Relaxed crystal structures

CuV4O11 (Cm), relaxed in r2SCAN+U:
{"group": "Cm", "cell": {"a": 15.089, "b": 3.524, "c": 7.19, "beta": 105.97}, "sites": [["Cu", "2a", 0, 0, 0], ["V", "2a", 0.1114, 0, 0.6672], ["V", "2a", 0.3372, 0, 0.6901], ["V", "2a", 0.6723, 0, 0.3564], ["V", "2a", 0.8773, 0, 0.3378], ["O", "2a", 0.0048, 0, 0.5218], ["O", "2a", 0.0958, 0, 0.886], ["O", "2a", 0.189, 0, 0.4346], ["O", "2a", 0.2618, 0, 0.8138], ["O", "2a", 0.3765, 0, 0.4116], ["O", "2a", 0.4421, 0, 0.8527], ["O", "2a", 0.5731, 0, 0.1945], ["O", "2a", 0.639, 0, 0.6123], ["O", "2a", 0.7537, 0, 0.2236], ["O", "2a", 0.8279, 0, 0.6009], ["O", "2a", 0.9153, 0, 0.1469]]}

SrV4O8 (C2/m), relaxed in r2SCAN+U:
{"group": "C2/m", "cell": {"a": 10.041, "b": 5.935, "c": 7.797, "beta": 130.36}, "sites": [["Sr", "2a", 0, 0, 0], ["V", "4h", 0, 0.2411, 0.5], ["V", "4i", 0.2768, 0, 0.5356], ["O", "4i", 0.0113, 0, 0.3363], ["O", "4i", 0.5048, 0, 0.6776], ["O", "8j", 0.2409, 0.2434, 0.326]]}

TiV3O9 (Cc), relaxed in r2SCAN+U:
{"group": "Cc", "cell": {"a": 14.106, "b": 6.979, "c": 10.124, "beta": 126.38}, "sites": [["Ti", "4a", 0, 0.2448, 0], ["V", "4a", 0.122, 0.4045, 0.813], ["V", "4a", 0.2529, 0.0284, 0.7527], ["V", "4a", 0.3684, 0.3984, 0.6767], ["O", "4a", 0.016, 0.355, 0.8392], ["O", "4a", 0.0832, 0.4531, 0.1502], ["O", "4a", 0.1428, 0.1008, 0.0914], ["O", "4a", 0.1919, 0.1824, 0.8141], ["O", "4a", 0.2449, 0.4921, 0.5018], ["O", "4a", 0.3278, 0.1636, 0.6968], ["O", "4a", 0.3495, 0.1224, 0.4046], ["O", "4a", 0.4087, 0.4691, 0.3404], ["O", "4a", 0.4776, 0.381, 0.6549]]}

SrV3O8 (C2/m), relaxed in r2SCAN+U:
{"group": "C2/m", "cell": {"a": 8.429, "b": 5.587, "c": 7.197, "beta": 93.03}, "sites": [["Sr", "2a", 0, 0, 0], ["V", "2c", 0, 0, 0.5], ["V", "4i", 0.3689, 0, 0.7169], ["O", "4i", 0.2158, 0, 0.5473], ["O", "4i", 0.3, 0, 0.927], ["O", "8j", -0.0198, 0.2412, 0.697]]}

SrV4O8 (P21/c), relaxed in r2SCAN+U:
{"group": "P2_1/n", "cell": {"a": 9.336, "b": 10.788, "c": 5.807, "beta": 89.2}, "sites": [["Sr", "4e", 0.7551, 0.6527, 0.127], ["V", "4e", 0.4124, 0.1007, 0.1179], ["V", "4e", 0.4258, 0.1074, 0.6342], ["V", "4e", 0.421, 0.6161, 0.1243], ["V", "4e", 0.4494, 0.6102, 0.6337], ["O", "4e", 0.2102, 0.1449, 0.1128], ["O", "4e", 0.2093, 0.1351, 0.6442], ["O", "4e", 0.1079, 0.4865, 0.1259], ["O", "4e", 0.1085, 0.4808, 0.6134], ["O", "4e", 0.5235, 0.778, 0.1181], ["O", "4e", 0.5173, 0.7836, 0.6349], ["O", "4e", 0.4264, 0.4324, 0.1289], ["O", "4e", 0.4343, 0.4266, 0.6211]]}

SrV2O5 (Pmmn), relaxed in HSE06:
{"group": "Pmmn", "origin": 2, "cell": {"a": 3.686, "b": 11.194, "c": 5.232}, "sites": [["Sr", "2a", 0.25, 0.25, 0.1295], ["V", "4e", 0.25, 0.5965, 0.4003], ["O", "2b", 0.25, 0.75, 0.5566], ["O", "4e", 0.25, 0.0736, 0.479], ["O", "4e", 0.25, 0.6196, 0.0925]]}
